Relaxed structures from a DFT study of RhF3 adsorbed on Al/Rh-terminated RhAl(110)

They can include metastable forms and reference structures, such as a clean host or a free molecule. Learned potentials proposed many of the starting structures, and made any amorphous part.

A slab (Al32F3Rh33), relaxed in rev-vdW-DF2 with the first 32 atoms held:
68
Lattice="10.3569 0 0 -3.4523 9.7646 0 0 0 22.5" pbc="T T F"
Rh 0.863 1.221 6
Al 3.452 1.221 6
Rh 6.042 1.221 6
Al 8.631 1.221 6
Al 0 3.662 6
Rh 2.589 3.662 6
Al 5.178 3.662 6
Rh 7.768 3.662 6
Rh -0.863 6.103 6
Al 1.726 6.103 6
Rh 4.315 6.103 6
Al 6.905 6.103 6
Al -1.726 8.544 6
Rh 0.863 8.544 6
Al 3.452 8.544 6
Rh 6.042 8.544 6
Al 0 0 8.114
Rh 2.589 0 8.114
Al 5.178 0 8.114
Rh 7.768 0 8.114
Rh -0.863 2.441 8.114
Al 1.726 2.441 8.114
Rh 4.315 2.441 8.114
Al 6.905 2.441 8.114
Al -1.726 4.882 8.114
Rh 0.863 4.882 8.114
Al 3.452 4.882 8.114
Rh 6.042 4.882 8.114
Rh -2.589 7.324 8.114
Al 0 7.324 8.114
Rh 2.589 7.324 8.114
Al 5.179 7.324 8.114
Rh 0.859 1.227 10.18
Al 3.459 1.216 10.238
Rh 6.05 1.21 10.206
Al 8.634 1.226 10.224
Al 0 3.662 10.241
Rh 2.582 3.663 10.18
Al 5.178 3.662 10.22
Rh 7.775 3.66 10.18
Rh -0.86 6.096 10.18
Al 1.722 6.097 10.223
Rh 4.306 6.113 10.205
Al 6.898 6.107 10.238
Al -1.726 8.544 10.22
Rh 0.876 8.539 10.205
Rh 6.029 8.549 10.205
Al 3.452 8.544 10.263
Rh 2.566 0 12.22
Rh 9.486 2.43 12.239
Rh 4.308 2.462 12.219
Rh 0.87 4.892 12.239
Rh 6.049 4.861 12.22
Rh -2.567 7.324 12.22
Rh 2.591 7.326 12.303
Rh 4.313 9.76 12.304
Al 1.721 2.444 12.42
Al 6.896 2.435 12.412
Al -1.722 4.878 12.42
Al 3.461 4.888 12.41
Al 0.003 7.333 12.41
Al 6.902 9.755 12.412
Al 5.109 0.049 12.673
Al 5.247 7.274 12.673
Rh 3.448 8.54 14.419
F 5.125 7.355 14.458
F 1.772 9.726 14.459
F 3.439 8.526 16.308

A slab (Al32F3Rh33), relaxed in rev-vdW-DF2 with the first 32 atoms held:
68
Lattice="10.3569 0 0 -3.4523 9.7646 0 0 0 22.5" pbc="T T F"
Rh 0.863 1.221 6
Al 3.452 1.221 6
Rh 6.042 1.221 6
Al 8.631 1.221 6
Al 0 3.662 6
Rh 2.589 3.662 6
Al 5.178 3.662 6
Rh 7.768 3.662 6
Rh -0.863 6.103 6
Al 1.726 6.103 6
Rh 4.315 6.103 6
Al 6.905 6.103 6
Al -1.726 8.544 6
Rh 0.863 8.544 6
Al 3.452 8.544 6
Rh 6.042 8.544 6
Al 0 0 8.114
Rh 2.589 0 8.114
Al 5.178 0 8.114
Rh 7.768 0 8.114
Rh -0.863 2.441 8.114
Al 1.726 2.441 8.114
Rh 4.315 2.441 8.114
Al 6.905 2.441 8.114
Al -1.726 4.882 8.114
Rh 0.863 4.882 8.114
Al 3.452 4.882 8.114
Rh 6.042 4.882 8.114
Rh -2.589 7.324 8.114
Al 0 7.324 8.114
Rh 2.589 7.324 8.114
Al 5.179 7.324 8.114
Rh 0.863 1.218 10.185
Al 3.448 1.223 10.237
Rh 6.037 1.219 10.202
Al 8.611 1.227 10.245
Al 5.179 3.641 10.205
Al -0.017 3.659 10.241
Rh 2.59 3.665 10.19
Rh 7.785 3.661 10.154
Rh -0.863 6.102 10.217
Al 1.733 6.102 10.227
Rh 4.317 6.104 10.221
Al 6.928 6.136 10.191
Al 3.454 8.536 10.242
Al -1.734 8.552 10.235
Rh 0.845 8.554 10.178
Rh 6.03 8.552 10.19
Rh 6.159 4.835 12.103
Rh 2.583 0.011 12.249
Rh 9.459 2.421 12.238
Rh 4.323 2.454 12.228
Rh 0.876 4.87 12.219
Rh 2.552 7.334 12.219
Rh 7.724 7.354 12.214
Rh 4.301 9.751 12.255
Al 5.175 0.006 12.404
Al 1.708 2.436 12.394
Al -0.015 7.333 12.372
Al 6.875 9.758 12.414
Al 3.423 4.856 12.534
Al 8.633 4.841 12.719
Al 5.134 7.258 12.711
Al 6.906 2.416 12.818
Rh 5.111 4.588 14.335
F -1.575 5.237 14.372
F 4.887 6.701 14.421
F 6.191 2.725 14.463

A slab (Al32F3Rh33, net moment 1.1 μB), relaxed in rev-vdW-DF2 with the first 32 atoms held:
68
Lattice="10.3569 0 0 -3.4523 9.7646 0 0 0 22.5" pbc="T T F"
Rh 0.863 1.221 6
Al 3.452 1.221 6
Rh 6.042 1.221 6
Al 8.631 1.221 6
Al 0 3.662 6
Rh 2.589 3.662 6
Al 5.178 3.662 6
Rh 7.768 3.662 6
Rh -0.863 6.103 6
Al 1.726 6.103 6
Rh 4.315 6.103 6
Al 6.905 6.103 6
Al -1.726 8.544 6
Rh 0.863 8.544 6
Al 3.452 8.544 6
Rh 6.042 8.544 6
Al 0 0 8.114
Rh 2.589 0 8.114
Al 5.178 0 8.114
Rh 7.768 0 8.114
Rh -0.863 2.441 8.114
Al 1.726 2.441 8.114
Rh 4.315 2.441 8.114
Al 6.905 2.441 8.114
Al -1.726 4.882 8.114
Rh 0.863 4.882 8.114
Al 3.452 4.882 8.114
Rh 6.042 4.882 8.114
Rh -2.589 7.324 8.114
Al 0 7.324 8.114
Rh 2.589 7.324 8.114
Al 5.179 7.324 8.114
Rh 0.871 1.213 10.18
Al 3.455 1.224 10.236
Rh 6.038 1.232 10.205
Al 8.626 1.225 10.239
Al -0.002 3.663 10.222
Rh 2.601 3.662 10.205
Rh 7.76 3.661 10.196
Rh -0.867 6.109 10.183
Al 1.732 6.1 10.239
Rh 4.317 6.095 10.196
Al 6.909 6.109 10.229
Al -1.729 8.539 10.239
Rh 0.853 8.549 10.18
Al 3.455 8.542 10.222
Rh 6.049 8.542 10.183
Al 5.173 3.655 10.269
Rh -0.839 2.439 12.221
Rh 0.844 4.882 12.225
Rh 2.58 7.346 12.221
Rh 7.763 7.317 12.25
Rh 4.321 9.747 12.225
Rh -0.87 9.755 12.233
Rh 4.299 2.418 12.288
Rh 6.043 4.885 12.259
Al 1.713 2.46 12.393
Al 8.614 4.871 12.422
Al -0.004 7.316 12.409
Al 5.173 7.304 12.422
Al 1.749 9.758 12.393
Al 6.898 9.758 12.409
Al 6.984 2.411 12.692
Al 3.398 4.947 12.693
F 4.074 2.096 14.547
F 6.94 2.568 14.485
Rh 5.282 3.806 14.506
F 3.561 4.956 14.486

A slab (Al32F3Rh33), relaxed in rev-vdW-DF2 with the first 32 atoms held:
68
Lattice="10.3569 0 0 -3.4523 9.7646 0 0 0 22.5" pbc="T T F"
Rh 0.863 1.221 6
Al 3.452 1.221 6
Rh 6.042 1.221 6
Al 8.631 1.221 6
Al 0 3.662 6
Rh 2.589 3.662 6
Al 5.178 3.662 6
Rh 7.768 3.662 6
Rh -0.863 6.103 6
Al 1.726 6.103 6
Rh 4.315 6.103 6
Al 6.905 6.103 6
Al -1.726 8.544 6
Rh 0.863 8.544 6
Al 3.452 8.544 6
Rh 6.042 8.544 6
Al 0 0 8.114
Rh 2.589 0 8.114
Al 5.178 0 8.114
Rh 7.768 0 8.114
Rh -0.863 2.441 8.114
Al 1.726 2.441 8.114
Rh 4.315 2.441 8.114
Al 6.905 2.441 8.114
Al -1.726 4.882 8.114
Rh 0.863 4.882 8.114
Al 3.452 4.882 8.114
Rh 6.042 4.882 8.114
Rh -2.589 7.324 8.114
Al 0 7.324 8.114
Rh 2.589 7.324 8.114
Al 5.179 7.324 8.114
Rh 0.863 1.221 10.167
Al 3.454 1.204 10.22
Rh 6.042 1.221 10.172
Al 8.629 1.237 10.221
Al -0.016 3.658 10.221
Rh 2.587 3.658 10.213
Rh 7.738 3.683 10.198
Rh -0.863 6.103 10.172
Rh 4.315 6.103 10.197
Al -1.71 8.547 10.22
Rh 0.892 8.523 10.198
Rh 6.044 8.548 10.213
Al 5.171 3.67 10.263
Al 1.736 6.099 10.263
Al 6.895 6.107 10.263
Al 3.459 8.536 10.263
Rh 7.755 0.087 12.222
Rh 4.327 2.355 12.222
Rh 9.473 2.456 12.229
Rh 0.777 4.865 12.222
Rh -2.504 7.341 12.222
Rh -0.842 9.75 12.229
Rh 5.986 4.922 12.296
Rh 2.644 7.285 12.296
Al 0.045 0.063 12.403
Al 1.681 2.378 12.403
Al 6.89 2.495 12.432
Al 8.575 4.878 12.432
Al 0.056 7.328 12.432
Al 1.74 9.711 12.432
Al 3.333 4.713 12.486
Al 5.298 7.492 12.486
F 3.127 4.43 14.28
Rh 4.312 6.106 14.253
F 5.497 7.781 14.28
F 4.303 6.111 16.15
